Relaxed structures from a DFT study of Al(CH2CHCH2)(CH3)2 adsorbed on Al/Ir-terminated IrAl(110)

They can include metastable forms and reference structures, such as a clean host or a free molecule. Learned potentials proposed many of the starting structures, and made any amorphous part.

A slab (Al33C5H11Ir32), relaxed in rev-vdW-DF2 with the first 32 atoms held:
81
Lattice="10.4141 0 0 -3.4714 9.8185 0 0 0 25" pbc="T T F"
Ir 0.868 1.227 6
Al 3.471 1.227 6
Ir 6.075 1.227 6
Al 8.678 1.227 6
Al 0 3.682 6
Ir 2.603 3.682 6
Al 5.207 3.682 6
Ir 7.81 3.682 6
Ir -0.868 6.136 6
Al 1.736 6.136 6
Ir 4.339 6.136 6
Al 6.943 6.136 6
Al -1.736 8.591 6
Ir 0.868 8.591 6
Al 3.471 8.591 6
Ir 6.075 8.591 6
Al 0 0 8.126
Ir 2.603 0 8.126
Al 5.207 0 8.126
Ir 7.81 0 8.126
Ir -0.868 2.455 8.126
Al 1.736 2.455 8.126
Ir 4.339 2.455 8.126
Al 6.943 2.455 8.126
Al -1.736 4.909 8.126
Ir 0.868 4.909 8.126
Al 3.471 4.909 8.126
Ir 6.075 4.909 8.126
Ir -2.603 7.364 8.126
Al 0 7.364 8.126
Ir 2.603 7.364 8.126
Al 5.207 7.364 8.126
Ir 0.863 1.232 10.192
Al 3.463 1.211 10.247
Ir 6.073 1.226 10.193
Ir 2.568 3.707 10.226
Ir 7.777 3.708 10.225
Ir -0.826 6.111 10.225
Ir 4.365 6.114 10.23
Ir 0.884 8.581 10.195
Al 3.485 8.603 10.246
Ir 6.082 8.592 10.198
Al 8.673 1.225 10.26
Al -0.005 3.676 10.306
Al 5.199 3.674 10.3
Al 1.739 6.136 10.312
Al 6.947 6.143 10.299
Al -1.725 8.594 10.259
Ir 2.604 0 12.278
Ir 4.298 2.383 12.259
Ir 9.503 2.42 12.27
Ir -2.574 7.403 12.274
Ir 2.62 7.383 12.307
Ir 4.332 9.815 12.274
Al 3.486 4.858 12.439
Ir 6.063 4.908 12.442
Al 8.673 4.921 12.403
Al 5.207 7.392 12.447
Al 0.003 0.004 12.545
Al 1.71 2.41 12.463
Al 6.913 2.417 12.451
Ir 0.842 4.883 12.527
Al 0.008 7.405 12.482
Al 1.727 9.789 12.57
C 5.354 5.408 14.516
Al 2.322 6.199 14.47
C 6.496 4.542 14.567
H 0.035 3.513 14.742
C 0.567 4.475 14.676
H 3.854 3.889 14.849
H 5.577 6.459 14.758
H 6.333 3.516 14.915
C 3.968 4.985 14.945
H 7.449 4.968 14.9
H -0.058 5.222 15.186
H 1.476 4.306 15.291
H 0.711 7.684 15.848
H 3.882 5.2 16.033
C 1.678 7.195 16.043
H 2.399 7.995 16.279
H 1.567 6.561 16.938

A slab (Al33C5H11Ir32), relaxed in rev-vdW-DF2 with the first 32 atoms held:
81
Lattice="10.4141 0 0 -3.4714 9.8185 0 0 0 25" pbc="T T F"
Ir 0.868 1.227 6
Al 3.471 1.227 6
Ir 6.075 1.227 6
Al 8.678 1.227 6
Al 0 3.682 6
Ir 2.603 3.682 6
Al 5.207 3.682 6
Ir 7.81 3.682 6
Ir -0.868 6.136 6
Al 1.736 6.136 6
Ir 4.339 6.136 6
Al 6.943 6.136 6
Al -1.736 8.591 6
Ir 0.868 8.591 6
Al 3.471 8.591 6
Ir 6.075 8.591 6
Al 0 0 8.126
Ir 2.603 0 8.126
Al 5.207 0 8.126
Ir 7.81 0 8.126
Ir -0.868 2.455 8.126
Al 1.736 2.455 8.126
Ir 4.339 2.455 8.126
Al 6.943 2.455 8.126
Al -1.736 4.909 8.126
Ir 0.868 4.909 8.126
Al 3.471 4.909 8.126
Ir 6.075 4.909 8.126
Ir -2.603 7.364 8.126
Al 0 7.364 8.126
Ir 2.603 7.364 8.126
Al 5.207 7.364 8.126
Ir 0.851 1.239 10.209
Ir 6.075 1.226 10.196
Ir 2.559 3.713 10.223
Ir 7.813 3.672 10.199
Ir -0.854 6.127 10.239
Ir 4.331 6.14 10.193
Ir 0.867 8.591 10.196
Ir 6.116 8.568 10.218
Al 3.473 1.235 10.263
Al 8.672 1.215 10.261
Al -0.002 3.687 10.319
Al 5.198 3.67 10.255
Al 1.729 6.146 10.297
Al 6.939 6.131 10.287
Al -1.728 8.602 10.309
Al 3.483 8.607 10.262
Ir 2.635 0.042 12.287
Ir 7.824 0.016 12.277
Ir 4.331 2.461 12.275
Ir 6.034 4.873 12.262
Ir 2.621 7.415 12.267
Ir 9.536 2.468 12.352
Al 3.481 4.898 12.434
Al 8.629 4.911 12.373
Al -0.001 7.423 12.441
Al 5.191 7.374 12.444
Ir 7.8 7.366 12.421
Al 0.011 0.033 12.497
Al 5.228 0.041 12.547
Al 1.752 2.451 12.458
Ir 0.87 4.996 12.541
Al 6.931 2.443 12.553
Al -0.372 3.659 14.475
C 1.605 5.295 14.615
H 2.188 6.232 14.624
C -2.525 7.269 14.665
H 6.637 5.525 14.787
C 7.665 5.883 14.941
H 7.035 7.906 14.923
H 2.258 4.499 15.002
H -1.584 7.679 15.052
H 0.819 5.481 15.367
C 8.593 4.952 15.468
H 1.304 2.173 15.764
C 0.349 2.662 16.017
H 8.108 4.094 15.958
H -1.038 5.418 16.084
H -0.361 1.863 16.285
H 0.513 3.287 16.91

A slab (Al33C5H11Ir32), relaxed in rev-vdW-DF2 with the first 32 atoms held:
81
Lattice="10.4141 0 0 -3.4714 9.8185 0 0 0 25" pbc="T T F"
Ir 0.868 1.227 6
Al 3.471 1.227 6
Ir 6.075 1.227 6
Al 8.678 1.227 6
Al 0 3.682 6
Ir 2.603 3.682 6
Al 5.207 3.682 6
Ir 7.81 3.682 6
Ir -0.868 6.136 6
Al 1.736 6.136 6
Ir 4.339 6.136 6
Al 6.943 6.136 6
Al -1.736 8.591 6
Ir 0.868 8.591 6
Al 3.471 8.591 6
Ir 6.075 8.591 6
Al 0 0 8.126
Ir 2.603 0 8.126
Al 5.207 0 8.126
Ir 7.81 0 8.126
Ir -0.868 2.455 8.126
Al 1.736 2.455 8.126
Ir 4.339 2.455 8.126
Al 6.943 2.455 8.126
Al -1.736 4.909 8.126
Ir 0.868 4.909 8.126
Al 3.471 4.909 8.126
Ir 6.075 4.909 8.126
Ir -2.603 7.364 8.126
Al 0 7.364 8.126
Ir 2.603 7.364 8.126
Al 5.207 7.364 8.126
Ir 0.868 1.224 10.195
Ir 6.046 1.237 10.206
Al -0.014 3.668 10.235
Ir 2.614 3.682 10.216
Ir 7.786 3.712 10.207
Ir -0.859 6.129 10.202
Ir 4.308 6.148 10.239
Ir 0.905 8.562 10.223
Ir 6.072 8.595 10.191
Al 3.465 1.218 10.285
Al 8.675 1.246 10.263
Al 5.214 3.681 10.313
Al 1.735 6.134 10.314
Al 6.947 6.146 10.287
Al -1.731 8.588 10.256
Al 3.475 8.601 10.286
Ir 7.842 0.03 12.265
Ir -0.845 2.479 12.271
Ir 0.858 4.876 12.308
Ir -2.588 7.398 12.277
Ir -0.889 9.79 12.272
Al 5.189 0.007 12.447
Ir 4.372 2.422 12.37
Ir 6.115 4.894 12.368
Al 5.25 7.374 12.404
Al 0.007 0.022 12.54
Al 1.745 2.437 12.472
Al 6.985 2.456 12.471
Al -1.718 4.932 12.54
Al 3.531 4.866 12.472
Al -0.019 7.352 12.469
Ir 2.629 7.409 12.485
C 3.865 3.054 14.4
C 5.304 5.161 14.384
Al 2.001 5.644 14.384
C 3.914 4.563 14.627
H 5.34 6.204 14.746
C 2.862 7.828 14.658
H 3.558 8.681 14.688
H 2.91 2.644 14.777
H 4.66 2.542 14.973
H 6.063 4.616 14.975
H 1.941 8.148 15.167
H 3.369 7.084 15.309
H 3.633 4.767 15.687
H 0.133 6.242 16.041
C 1.021 5.591 16.087
H 0.66 4.567 16.27
H 1.627 5.905 16.952

A slab (Al33C5H11Ir32), relaxed in rev-vdW-DF2 with the first 32 atoms held:
81
Lattice="10.4141 0 0 -3.4714 9.8185 0 0 0 25" pbc="T T F"
Ir 0.868 1.227 6
Al 3.471 1.227 6
Ir 6.075 1.227 6
Al 8.678 1.227 6
Al 0 3.682 6
Ir 2.603 3.682 6
Al 5.207 3.682 6
Ir 7.81 3.682 6
Ir -0.868 6.136 6
Al 1.736 6.136 6
Ir 4.339 6.136 6
Al 6.943 6.136 6
Al -1.736 8.591 6
Ir 0.868 8.591 6
Al 3.471 8.591 6
Ir 6.075 8.591 6
Al 0 0 8.126
Ir 2.603 0 8.126
Al 5.207 0 8.126
Ir 7.81 0 8.126
Ir -0.868 2.455 8.126
Al 1.736 2.455 8.126
Ir 4.339 2.455 8.126
Al 6.943 2.455 8.126
Al -1.736 4.909 8.126
Ir 0.868 4.909 8.126
Al 3.471 4.909 8.126
Ir 6.075 4.909 8.126
Ir -2.603 7.364 8.126
Al 0 7.364 8.126
Ir 2.603 7.364 8.126
Al 5.207 7.364 8.126
Ir 0.865 1.229 10.196
Ir 6.083 1.223 10.199
Ir 2.574 3.702 10.206
Ir 7.777 3.7 10.225
Ir -0.829 6.111 10.199
Ir 4.371 6.124 10.237
Al -1.721 8.597 10.242
Ir 0.883 8.581 10.193
Ir 6.07 8.592 10.211
Al 3.467 1.223 10.255
Al 8.679 1.225 10.252
Al -0.009 3.668 10.305
Al 5.197 3.676 10.296
Al 1.738 6.131 10.294
Al 6.955 6.143 10.296
Al 3.482 8.598 10.297
Ir -2.523 7.413 12.248
Ir 4.29 2.425 12.266
Ir 9.496 2.403 12.272
Ir 2.626 7.39 12.32
Ir -0.876 9.817 12.275
Ir 7.821 0 12.351
Al -1.715 4.918 12.402
Ir 0.851 4.889 12.43
Al 3.45 4.923 12.415
Ir 6.09 4.903 12.429
Al 5.181 0.004 12.485
Al 1.707 2.427 12.487
Al 6.908 2.403 12.472
Al 0.05 7.392 12.517
Al 5.294 7.36 12.546
Al 6.939 9.815 12.555
Al 3.745 8.34 14.379
C 5.396 5.485 14.49
C 6.561 4.654 14.564
C 0.845 4.803 14.602
H 4.454 4.975 14.743
C 5.386 6.952 14.831
H 6.436 3.626 14.92
H 7.492 5.123 14.902
H 6.415 7.351 14.881
H 0.054 4.133 14.964
H 1.804 4.428 14.989
H 0.687 5.805 15.022
H 4.972 7.056 15.855
H 2.209 9.643 15.981
C 3.032 8.923 16.114
H 2.64 8.071 16.693
H 3.811 9.412 16.723

A slab (Al33C5H11Ir32), relaxed in rev-vdW-DF2 with the first 32 atoms held:
81
Lattice="10.4141 0 0 -3.4714 9.8185 0 0 0 25" pbc="T T F"
Ir 0.868 1.227 6
Al 3.471 1.227 6
Ir 6.075 1.227 6
Al 8.678 1.227 6
Al 0 3.682 6
Ir 2.603 3.682 6
Al 5.207 3.682 6
Ir 7.81 3.682 6
Ir -0.868 6.136 6
Al 1.736 6.136 6
Ir 4.339 6.136 6
Al 6.943 6.136 6
Al -1.736 8.591 6
Ir 0.868 8.591 6
Al 3.471 8.591 6
Ir 6.075 8.591 6
Al 0 0 8.126
Ir 2.603 0 8.126
Al 5.207 0 8.126
Ir 7.81 0 8.126
Ir -0.868 2.455 8.126
Al 1.736 2.455 8.126
Ir 4.339 2.455 8.126
Al 6.943 2.455 8.126
Al -1.736 4.909 8.126
Ir 0.868 4.909 8.126
Al 3.471 4.909 8.126
Ir 6.075 4.909 8.126
Ir -2.603 7.364 8.126
Al 0 7.364 8.126
Ir 2.603 7.364 8.126
Al 5.207 7.364 8.126
Ir 0.851 1.239 10.209
Ir 6.075 1.226 10.196
Ir 2.558 3.713 10.223
Ir 7.813 3.672 10.199
Ir -0.854 6.127 10.239
Ir 4.331 6.14 10.192
Ir 0.866 8.591 10.196
Ir 6.116 8.568 10.218
Al 3.473 1.235 10.263
Al 8.672 1.215 10.261
Al -0.003 3.686 10.319
Al 5.197 3.67 10.255
Al 1.729 6.146 10.297
Al 6.939 6.131 10.287
Al -1.729 8.601 10.309
Al 3.483 8.607 10.262
Ir 2.634 0.042 12.288
Ir 7.824 0.016 12.277
Ir 4.331 2.462 12.276
Ir 6.034 4.872 12.262
Ir 2.621 7.416 12.266
Ir 9.536 2.467 12.352
Al 3.481 4.899 12.434
Al 8.629 4.911 12.373
Al -0.001 7.423 12.442
Al 5.19 7.374 12.444
Ir 7.8 7.365 12.421
Al 0.01 0.033 12.498
Al 5.227 0.041 12.548
Al 1.752 2.451 12.458
Ir 0.869 4.995 12.541
Al 6.931 2.442 12.553
Al -0.369 3.661 14.475
C 1.603 5.293 14.614
H 2.16 6.245 14.628
C -2.531 7.266 14.666
H 6.638 5.517 14.784
C 7.665 5.879 14.938
H 7.025 7.899 14.922
H 2.28 4.511 14.99
H -1.593 7.68 15.054
H 0.82 5.451 15.376
C 8.595 4.949 15.466
H 1.315 2.179 15.756
C 0.353 2.654 16.011
H 8.112 4.092 15.958
H -1.04 5.419 16.086
H -0.35 1.843 16.263
H 0.505 3.27 16.912
